Relaxed structures: F-43m GaP(110) on F-43m GaAs(100)

3 cells of GaP(110) on 4 of GaAs(100), with [001] along [001]; the film is strained by +4.0% and −2.0% in the plane and −0.9% along its normal. The learned potential PET-MAD placed the film on the substrate, for up to three pairs of terminations. DFT then relaxed up to 6 Å on each side of the interface, with the rest of the substrate held and the rest of the film rigid, and the same atoms of each slab alone.

The interface (32 As, 62 Ga and 30 P atoms), relaxed in r2SCAN+rVV10:
124
Lattice="3.9949 3.9949 0 -7.9899 7.9899 0 0 0 56" pbc="T T F"
As 0.002 5.972 7.369
As -3.993 9.967 7.369
Ga -1.498 5.989 9.154
Ga 1.494 5.989 9.161
Ga -5.493 9.984 9.154
Ga -2.501 9.984 9.161
As -1.999 3.994 10.48
As 1.998 3.991 10.482
As -5.993 7.989 10.48
As -1.997 7.986 10.482
Ga 0 0.022 11.914
Ga -3.995 4.017 11.914
Ga -0.001 3.974 11.913
Ga -3.996 7.969 11.913
As 0 1.997 13.328
As -3.995 5.992 13.328
As 0 5.992 13.328
As -3.995 9.987 13.328
Ga -1.998 1.998 14.741
Ga 1.997 1.998 14.741
Ga -5.992 5.992 14.741
Ga -1.998 5.992 14.741
As -1.998 3.995 16.153
As 1.997 3.995 16.153
As -5.992 7.99 16.153
As -1.998 7.99 16.153
Ga 0 0 17.566
Ga -3.995 3.995 17.566
Ga 0 3.995 17.566
Ga -3.995 7.99 17.566
As 0 1.997 18.978
As -3.995 5.992 18.978
As 0 5.992 18.978
As -3.995 9.987 18.978
Ga -1.998 1.998 20.39
Ga 1.998 1.997 20.39
Ga -5.992 5.992 20.39
Ga -1.998 5.992 20.39
As -1.998 3.995 21.803
As 1.997 3.995 21.803
As -5.992 7.99 21.803
As -1.998 7.99 21.803
Ga 0 0 23.215
Ga -3.995 3.995 23.215
Ga 0 3.995 23.215
Ga -3.995 7.99 23.215
As -0.09 2.016 24.638
As -3.892 5.986 24.592
As -4.057 9.984 24.609
As 0.053 5.971 24.667
Ga -5.948 5.96 25.84
Ga 1.891 2.113 26.017
Ga -1.922 5.968 26.093
Ga 1.988 5.941 26.215
As -6.089 7.971 27.161
As -1.824 8.078 27.381
As -2.034 4.005 27.597
As 2.03 3.906 27.711
Ga -4.005 7.992 28.292
Ga -3.698 11.299 28.915
Ga -0.101 3.708 29.058
Ga -3.985 4.254 29.103
As -4.52 6.519 30.031
As 0.077 1.459 30.098
Ga -3.528 9.76 31.076
P -0.225 4.8 31.216
Ga -0.614 7.105 31.165
P 2 2.068 31.417
P -2.978 7.458 31.456
Ga 2.087 4.482 31.559
P -6.479 6.759 33.136
Ga -1.361 3.81 33.163
P -3.715 4.133 33.157
Ga -4.097 6.472 33.296
Ga -6.759 9.085 33.403
P -1.07 1.482 33.459
P -0.444 4.793 35.135
Ga -0.708 7.14 35.114
Ga -3.381 9.785 35.13
Ga 1.863 4.436 35.244
P -3.069 7.447 35.187
P -5.71 10.108 35.219
P -1.077 1.442 37.077
Ga -1.405 3.778 37.077
P -3.74 4.105 37.077
Ga -4.069 6.441 37.077
P -6.403 6.768 37.077
Ga -6.732 9.104 37.077
Ga 1.924 4.444 38.98
P -0.411 4.771 38.981
Ga -0.739 7.107 38.98
P -3.074 7.434 38.981
Ga -3.403 9.77 38.98
P -5.737 10.097 38.981
P -1.077 1.442 40.885
Ga -1.405 3.778 40.884
P -3.74 4.105 40.885
Ga -4.069 6.441 40.884
P -6.403 6.768 40.885
Ga -6.732 9.104 40.884
Ga 1.924 4.444 42.788
P -0.411 4.771 42.788
Ga -0.739 7.107 42.788
P -3.074 7.434 42.788
Ga -3.403 9.77 42.788
P -5.737 10.097 42.788
P -1.092 1.423 44.703
Ga -1.412 3.766 44.668
P -3.755 4.087 44.703
Ga -4.075 6.43 44.668
P -6.419 6.75 44.703
Ga -6.739 9.093 44.668
P -0.406 4.77 46.583
P -3.069 7.434 46.583
P -5.732 10.097 46.583
Ga 1.927 4.438 46.661
Ga -0.737 7.102 46.661
Ga -3.4 9.765 46.661
Ga -1.675 3.504 48.064
Ga -4.339 6.168 48.064
Ga -7.002 8.831 48.064
P -1.172 1.344 48.67
P -3.835 4.007 48.67
P -6.498 6.671 48.67

The strained slab of F-43m GaP(110) alone (30 Ga and 30 P atoms), relaxed in r2SCAN+rVV10:
60
Lattice="3.9949 3.9949 0 -7.9899 7.9899 0 0 0 30.72" pbc="T T F"
P -0.51 4.625 6.623
P -3.172 7.289 6.622
P -5.836 9.952 6.623
Ga 1.649 4.122 7.23
Ga -1.013 6.785 7.229
Ga -3.677 9.448 7.227
Ga -1.407 3.725 8.633
Ga -4.068 6.388 8.633
Ga -6.732 9.052 8.633
P -1.075 1.393 8.711
P -3.739 4.056 8.711
P -6.401 6.72 8.71
Ga 1.913 4.384 10.626
P -0.429 4.705 10.591
Ga -0.75 7.047 10.626
P -3.092 7.369 10.592
Ga -3.412 9.711 10.626
P -5.754 10.032 10.592
P -1.08 1.394 12.505
Ga -1.408 3.73 12.505
P -3.743 4.057 12.505
Ga -4.072 6.394 12.505
P -6.406 6.721 12.505
Ga -6.735 9.057 12.505
Ga 1.921 4.396 14.409
P -0.414 4.723 14.409
Ga -0.743 7.059 14.409
P -3.077 7.386 14.409
Ga -3.406 9.723 14.409
P -5.74 10.05 14.409
P -1.08 1.394 16.313
Ga -1.408 3.73 16.313
P -3.743 4.057 16.313
Ga -4.072 6.394 16.313
P -6.406 6.721 16.313
Ga -6.735 9.057 16.313
Ga 1.921 4.396 18.217
P -0.414 4.723 18.217
Ga -0.743 7.059 18.217
P -3.077 7.386 18.217
Ga -3.406 9.723 18.217
P -5.74 10.05 18.217
P -1.095 1.376 20.132
Ga -1.415 3.719 20.096
P -3.758 4.039 20.132
Ga -4.079 6.382 20.096
P -6.422 6.702 20.132
Ga -6.742 9.045 20.096
P -0.409 4.723 22.011
P -3.072 7.386 22.011
P -5.735 10.05 22.011
Ga 1.923 4.391 22.09
Ga -0.74 7.054 22.09
Ga -3.403 9.717 22.09
Ga -1.679 3.457 23.492
Ga -4.342 6.12 23.492
Ga -7.005 8.783 23.492
P -1.175 1.296 24.098
P -3.838 3.96 24.098
P -6.502 6.623 24.098

The interface (32 As, 62 Ga and 30 P atoms), relaxed in r2SCAN+rVV10:
124
Lattice="3.9949 3.9949 0 -7.9899 7.9899 0 0 0 53.76" pbc="T T F"
Ga 0.001 -0.001 6.982
Ga -3.994 3.994 6.982
As -0.006 2.286 7.077
As -0.003 5.702 7.077
As -4.001 6.281 7.077
As -3.998 9.697 7.077
Ga 1.994 1.995 8.585
Ga -2.001 5.99 8.585
Ga 1.993 5.991 8.584
Ga -2.002 9.986 8.584
As -2 3.992 10.032
As 1.999 3.991 10.031
As -5.995 7.987 10.032
As -1.996 7.986 10.031
Ga 0 0 11.44
Ga -3.995 3.995 11.44
Ga 0 3.995 11.44
Ga -3.995 7.99 11.44
As 0 1.997 12.852
As -3.995 5.992 12.852
As 0 5.992 12.852
As -3.995 9.987 12.852
Ga -1.998 1.998 14.264
Ga 1.997 1.998 14.264
Ga -5.992 5.992 14.264
Ga -1.998 5.992 14.264
As -1.998 3.995 15.677
As 1.997 3.995 15.677
As -5.992 7.99 15.677
As -1.998 7.99 15.677
Ga 0 0 17.089
Ga -3.995 3.995 17.089
Ga 0 3.995 17.089
Ga -3.995 7.99 17.089
As 0 1.997 18.502
As -3.995 5.992 18.502
As 0 5.992 18.502
As -3.995 9.987 18.502
Ga -1.998 1.998 19.914
Ga 1.998 1.997 19.914
Ga -5.992 5.992 19.914
Ga -1.998 5.992 19.914
As -1.998 3.995 21.327
As 1.997 3.995 21.327
As -5.992 7.99 21.327
As -1.998 7.99 21.327
Ga 0.022 3.93 22.746
Ga -0.004 7.935 22.721
Ga -3.998 8.075 22.701
Ga -0.015 0.04 22.788
As -4.051 6.035 23.966
As 0.104 5.91 24.123
As -4.014 10.024 24.205
As -0.019 2.009 24.302
Ga -2.033 5.896 25.239
Ga -5.926 6.049 25.506
Ga -5.972 9.974 25.709
Ga -2.035 2.084 25.799
As -1.809 7.868 26.547
As -2.306 4.253 26.951
As 1.874 3.939 27.204
As -5.943 7.929 27.153
Ga -3.695 8.225 27.875
Ga -0.324 4.073 28.295
Ga -0.407 8.055 28.577
P 2.89 3.915 29.383
P 0.258 6.06 29.542
Ga -6.808 7.398 29.463
Ga -1.335 2.274 29.633
P -2.421 9.077 29.599
P -3.171 5.666 31.191
Ga 1.833 2.781 31.34
P -5.751 8.443 31.308
Ga -0.867 5.447 31.522
Ga -3.408 7.97 31.477
P -0.464 3.112 31.61
Ga -4.064 4.808 33.222
P 2.893 3.732 33.254
P 0.209 6.458 33.343
Ga -6.756 7.43 33.266
P -2.429 9.085 33.312
Ga -1.479 2.049 33.389
Ga 1.886 2.764 35.207
P -0.449 3.091 35.207
Ga -0.777 5.427 35.207
P -3.112 5.754 35.207
Ga -3.441 8.091 35.207
P -5.775 8.418 35.207
Ga -1.443 2.098 37.111
P 2.881 3.757 37.111
Ga -4.106 4.761 37.111
P 0.217 6.42 37.111
Ga -6.77 7.425 37.111
P -2.446 9.083 37.111
Ga 1.886 2.764 39.014
P -0.449 3.091 39.015
Ga -0.777 5.427 39.014
P -3.112 5.754 39.015
Ga -3.441 8.091 39.014
P -5.775 8.418 39.015
Ga -1.443 2.098 40.918
P 2.881 3.757 40.918
Ga -4.106 4.761 40.918
P 0.217 6.42 40.918
Ga -6.77 7.425 40.918
P -2.446 9.083 40.918
Ga 1.879 2.752 42.798
P -0.464 3.073 42.833
Ga -0.784 5.416 42.798
P -3.127 5.736 42.833
Ga -3.447 8.079 42.798
P -5.791 8.399 42.833
P 2.886 3.757 44.713
P 0.222 6.42 44.713
P -2.441 9.083 44.713
Ga -1.44 2.093 44.791
Ga -4.104 4.756 44.791
Ga -6.767 7.42 44.791
Ga 1.616 2.49 46.194
Ga -1.047 5.154 46.194
Ga -3.711 7.817 46.194
P -0.544 2.993 46.8
P -3.207 5.657 46.8
P -5.87 8.32 46.8
